Relaxed structures from a DFT study of C on N's site next to Ge on Al's site in AlN (P63mc)

They can include metastable forms, forms that only their symmetry keeps from distorting, and reference structures, such as a clean host or a free molecule. Many lattices were held, and may come from another functional. Learned potentials proposed many of the starting structures, and made any amorphous part.

A supercell with the defect (35 Al, 1 C, 1 Ge and 35 N atoms, charge +1, net moment 1 μB), relaxed in HSE06:
72
Lattice="-7.7678 -2.6908 -4.9789 7.7678 2.6908 -4.9789 4.6607 -8.0725 4.9789" pbc="T T T"
N -1.548 -0.894 -8.052
N 1.567 -0.906 -8.04
Al -0.003 -1.797 -7.483
N -1.55 -4.479 -5.574
N 1.528 -4.522 -5.578
N 4.671 -4.504 -5.575
N -3.111 -1.788 -5.569
N -0.018 -1.774 -5.556
N 4.679 0.936 -5.571
C 3.08 -1.772 -5.493
Al 1.541 -6.303 -4.98
Al 4.664 -6.286 -4.975
Al 3.091 -3.685 -4.995
Al -3.097 -3.58 -4.996
Al 0.002 -3.606 -4.974
Al -1.588 -0.876 -4.967
Al 4.736 -0.835 -4.98
Al 6.226 1.816 -4.973
Ge 1.513 -0.876 -4.946
N -4.657 -6.301 -3.094
N -1.554 -6.277 -3.082
N 1.551 -6.282 -3.081
N 4.663 -6.283 -3.076
N 7.763 -6.283 -3.073
N -3.092 -3.583 -3.087
N 0.005 -3.581 -3.083
N 3.104 -3.591 -3.089
N 6.214 -3.585 -3.084
N -1.556 -0.893 -3.077
N 1.531 -0.885 -3.061
N 4.667 -0.888 -3.076
N 7.772 -0.893 -3.074
Al -4.628 -4.512 -2.604
Al -3.098 -7.182 -2.491
Al -0.002 -7.174 -2.488
Al 3.104 -7.171 -2.488
Al 6.214 -7.174 -2.505
Al -1.542 -4.489 -2.491
Al 1.548 -4.492 -2.492
Al 4.669 -4.486 -2.498
Al 7.764 -4.485 -2.493
Al -3.11 -1.785 -2.487
Al -0.031 -1.805 -2.466
Al 3.125 -1.803 -2.496
Al 6.221 -1.798 -2.493
Al 9.316 -1.808 -2.495
Al 4.66 0.908 -2.486
N -1.55 -9.873 -0.58
N -0.006 -7.177 -0.59
N 3.1 -7.17 -0.588
N 6.187 -7.175 -0.579
N -1.529 -4.477 -0.594
N 1.557 -4.487 -0.596
N 4.665 -4.483 -0.601
N 7.753 -4.499 -0.593
N 10.879 -4.477 -0.588
N 0.005 -1.791 -0.579
N 3.11 -1.794 -0.591
Al -0.003 -8.964 0.004
Al -1.556 -6.274 -0.003
Al 1.543 -6.278 -0.002
Al 4.628 -6.256 0.008
Al 7.78 -6.273 0.008
Al 0.017 -3.589 0.003
Al 3.11 -3.599 -0.022
Al 6.214 -3.586 -0.003
Al 1.559 -0.899 -0.003
N 1.55 -6.285 1.896
N 4.659 -6.281 1.899
N 7.763 -6.282 1.901
Al 3.102 -7.172 2.494
Al 6.209 -7.145 2.512

A supercell with the defect (35 Al, 1 C, 1 Ge and 35 N atoms, charge +1, net moment 1 μB), relaxed in PBEsol:
72
Lattice="-7.7678 -2.6908 -4.9789 7.7678 2.6908 -4.9789 4.6607 -8.0725 4.9789" pbc="T T T"
N -1.548 -0.894 -8.051
N 1.564 -0.905 -8.04
Al -0.003 -1.797 -7.481
N -1.55 -4.479 -5.575
N 1.527 -4.523 -5.578
N 4.671 -4.503 -5.576
N -3.111 -1.787 -5.569
N -0.019 -1.776 -5.557
N 4.68 0.936 -5.57
C 3.086 -1.775 -5.502
Al 1.54 -6.303 -4.981
Al 4.664 -6.286 -4.975
Al 3.09 -3.68 -4.998
Al -3.1 -3.582 -4.995
Al 0.002 -3.605 -4.976
Al -1.586 -0.876 -4.966
Al 4.731 -0.839 -4.982
Al 6.227 1.815 -4.972
Ge 1.525 -0.883 -4.948
N -4.658 -6.302 -3.095
N -1.554 -6.277 -3.082
N 1.55 -6.283 -3.081
N 4.662 -6.283 -3.076
N 7.763 -6.282 -3.073
N -3.092 -3.582 -3.087
N 0.004 -3.58 -3.084
N 3.103 -3.592 -3.088
N 6.214 -3.585 -3.085
N -1.556 -0.893 -3.076
N 1.531 -0.885 -3.056
N 4.668 -0.887 -3.074
N 7.772 -0.893 -3.074
Al -4.629 -4.512 -2.577
Al -3.099 -7.181 -2.493
Al -0.003 -7.174 -2.489
Al 3.103 -7.171 -2.488
Al 6.214 -7.174 -2.503
Al -1.543 -4.488 -2.492
Al 1.545 -4.492 -2.493
Al 4.671 -4.487 -2.5
Al 7.764 -4.485 -2.494
Al -3.11 -1.786 -2.487
Al -0.031 -1.804 -2.466
Al 3.123 -1.801 -2.5
Al 6.222 -1.8 -2.494
Al 9.316 -1.807 -2.495
Al 4.66 0.91 -2.487
N -1.55 -9.873 -0.578
N -0.006 -7.177 -0.591
N 3.1 -7.17 -0.589
N 6.188 -7.174 -0.579
N -1.529 -4.478 -0.595
N 1.556 -4.487 -0.597
N 4.666 -4.483 -0.602
N 7.752 -4.499 -0.594
N 10.879 -4.477 -0.587
N 0.006 -1.791 -0.577
N 3.11 -1.795 -0.595
Al -0.002 -8.964 0.005
Al -1.556 -6.273 -0.005
Al 1.543 -6.278 -0.003
Al 4.629 -6.258 0.008
Al 7.779 -6.275 0.007
Al 0.017 -3.588 0.004
Al 3.11 -3.597 -0.021
Al 6.214 -3.585 -0.003
Al 1.562 -0.9 -0.002
N 1.55 -6.285 1.895
N 4.658 -6.281 1.9
N 7.762 -6.282 1.901
Al 3.101 -7.172 2.494
Al 6.208 -7.145 2.513

A supercell with the defect (35 Al, 1 C, 1 Ge and 35 N atoms, charge +1, net moment 1 μB), relaxed in RPBE:
72
Lattice="-7.7678 -2.6908 -4.9789 7.7678 2.6908 -4.9789 4.6607 -8.0725 4.9789" pbc="T T T"
N -1.549 -0.893 -8.052
N 1.565 -0.906 -8.038
Al -0.004 -1.798 -7.483
N -1.551 -4.48 -5.575
N 1.527 -4.522 -5.578
N 4.672 -4.503 -5.576
N -3.112 -1.788 -5.569
N -0.024 -1.78 -5.56
N 4.679 0.936 -5.57
C 3.092 -1.778 -5.504
Al 1.541 -6.303 -4.981
Al 4.663 -6.286 -4.975
Al 3.091 -3.68 -4.999
Al -3.1 -3.582 -4.995
Al 0.001 -3.606 -4.976
Al -1.587 -0.876 -4.966
Al 4.732 -0.839 -4.983
Al 6.226 1.815 -4.972
Ge 1.525 -0.883 -4.95
N -4.658 -6.302 -3.094
N -1.554 -6.277 -3.082
N 1.55 -6.283 -3.081
N 4.662 -6.283 -3.076
N 7.764 -6.282 -3.073
N -3.091 -3.582 -3.086
N 0.004 -3.58 -3.083
N 3.104 -3.592 -3.088
N 6.214 -3.585 -3.085
N -1.556 -0.893 -3.076
N 4.667 -0.887 -3.075
N 7.772 -0.894 -3.074
N 1.532 -0.885 -3.049
Al -4.629 -4.512 -2.578
Al -3.099 -7.182 -2.492
Al -0.003 -7.174 -2.489
Al 3.103 -7.171 -2.488
Al 6.214 -7.173 -2.506
Al -1.542 -4.489 -2.492
Al 1.545 -4.492 -2.493
Al 4.67 -4.487 -2.5
Al 7.764 -4.485 -2.494
Al -3.11 -1.785 -2.487
Al -0.032 -1.805 -2.465
Al 3.125 -1.802 -2.498
Al 6.221 -1.8 -2.494
Al 9.316 -1.807 -2.495
Al 4.659 0.91 -2.487
N -1.55 -9.873 -0.577
N -0.006 -7.177 -0.591
N 3.1 -7.17 -0.589
N 6.189 -7.167 -0.582
N -1.528 -4.478 -0.594
N 1.557 -4.487 -0.597
N 4.665 -4.482 -0.602
N 7.753 -4.497 -0.594
N 10.879 -4.477 -0.588
N 0.005 -1.791 -0.576
N 3.11 -1.795 -0.594
Al -0.002 -8.963 0.005
Al -1.556 -6.274 -0.005
Al 1.543 -6.278 -0.003
Al 4.628 -6.257 0.008
Al 7.78 -6.273 0.007
Al 0.017 -3.589 0.004
Al 3.11 -3.597 -0.02
Al 6.213 -3.585 -0.004
Al 1.562 -0.9 -0.002
N 1.55 -6.285 1.895
N 4.658 -6.281 1.9
N 7.762 -6.282 1.901
Al 3.101 -7.172 2.493
Al 6.208 -7.144 2.514

A supercell with the defect (35 Al, 1 C, 1 Ge and 35 N atoms, charge +1, net moment 1 μB), relaxed in r2SCAN:
72
Lattice="-7.7678 -2.6908 -4.9789 7.7678 2.6908 -4.9789 4.6607 -8.0725 4.9789" pbc="T T T"
N -1.548 -0.894 -8.053
N 1.566 -0.906 -8.041
Al -0.003 -1.797 -7.483
N -1.551 -4.48 -5.575
N 1.528 -4.522 -5.578
N 4.67 -4.503 -5.575
N -3.111 -1.788 -5.569
N -0.022 -1.778 -5.559
N 4.68 0.936 -5.571
C 3.085 -1.774 -5.5
Al 1.541 -6.303 -4.98
Al 4.664 -6.286 -4.975
Al 3.09 -3.684 -4.995
Al -3.098 -3.581 -4.995
Al 0.001 -3.607 -4.974
Al -1.587 -0.876 -4.966
Al 4.735 -0.835 -4.98
Al 6.227 1.815 -4.973
Ge 1.52 -0.879 -4.947
N -4.657 -6.301 -3.095
N -1.554 -6.277 -3.082
N 1.551 -6.282 -3.081
N 4.663 -6.283 -3.076
N 7.763 -6.282 -3.074
N -3.092 -3.583 -3.087
N 0.004 -3.581 -3.083
N 3.104 -3.591 -3.089
N 6.214 -3.585 -3.085
N -1.556 -0.893 -3.077
N 1.532 -0.885 -3.054
N 4.667 -0.888 -3.076
N 7.772 -0.893 -3.075
Al -4.629 -4.512 -2.593
Al -3.099 -7.182 -2.492
Al -0.002 -7.173 -2.488
Al 3.104 -7.172 -2.487
Al 6.214 -7.174 -2.505
Al -1.543 -4.489 -2.49
Al 1.547 -4.492 -2.492
Al 4.67 -4.487 -2.498
Al 7.764 -4.485 -2.493
Al -3.11 -1.785 -2.487
Al -0.032 -1.805 -2.466
Al 3.126 -1.803 -2.495
Al 6.221 -1.799 -2.493
Al 9.316 -1.808 -2.494
Al 4.66 0.909 -2.486
N -1.55 -9.873 -0.58
N -0.006 -7.177 -0.591
N 3.1 -7.17 -0.589
N 6.189 -7.17 -0.581
N -1.529 -4.477 -0.594
N 1.557 -4.487 -0.596
N 4.664 -4.483 -0.601
N 7.753 -4.498 -0.594
N 10.879 -4.477 -0.588
N 0.005 -1.791 -0.579
N 3.11 -1.795 -0.593
Al -0.002 -8.964 0.004
Al -1.556 -6.274 -0.003
Al 1.543 -6.278 -0.002
Al 4.628 -6.257 0.009
Al 7.781 -6.272 0.008
Al 0.017 -3.589 0.004
Al 3.109 -3.598 -0.02
Al 6.213 -3.586 -0.003
Al 1.56 -0.899 -0.003
N 1.55 -6.285 1.895
N 4.658 -6.281 1.899
N 7.763 -6.282 1.901
Al 3.102 -7.172 2.494
Al 6.209 -7.144 2.513
